Relaxed crystal structures

HfZrTi2Sb2 (I4mm), relaxed in r2SCAN:
{"group": "I4mm", "cell": {"a": 3.989, "c": 15.4}, "sites": [["Hf", "2a", 0, 0, 0], ["Zr", "2a", 0, 0, 0.3545], ["Ti", "4b", 0, 0.5, 0.1761], ["Sb", "2a", 0, 0, 0.5447], ["Sb", "2a", 0, 0, 0.8084]]}

HfZrTi2Sb2 (I4mm), relaxed in PBEsol:
{"group": "I4mm", "cell": {"a": 3.929, "c": 15.392}, "sites": [["Hf", "2a", 0, 0, 0], ["Zr", "2a", 0, 0, 0.3585], ["Ti", "4b", 0, 0.5, 0.1784], ["Sb", "2a", 0, 0, 0.5481], ["Sb", "2a", 0, 0, 0.8093]]}

HfZrTi2P2 (I4mm), relaxed in r2SCAN:
{"group": "I4mm", "cell": {"a": 3.678, "c": 14.412}, "sites": [["Hf", "2a", 0, 0, 0], ["Zr", "2a", 0, 0, 0.3582], ["Ti", "4b", 0, 0.5, 0.1783], ["P", "2a", 0, 0, 0.5494], ["P", "2a", 0, 0, 0.8077]]}

ScHfTi2Sb2 (I4mm), relaxed in r2SCAN:
{"group": "I4mm", "cell": {"a": 4.02, "c": 15.302}, "sites": [["Sc", "2a", 0, 0, 0], ["Hf", "2a", 0, 0, 0.3491], ["Ti", "4b", 0, 0.5, 0.1769], ["Sb", "2a", 0, 0, 0.5415], ["Sb", "2a", 0, 0, 0.8105]]}
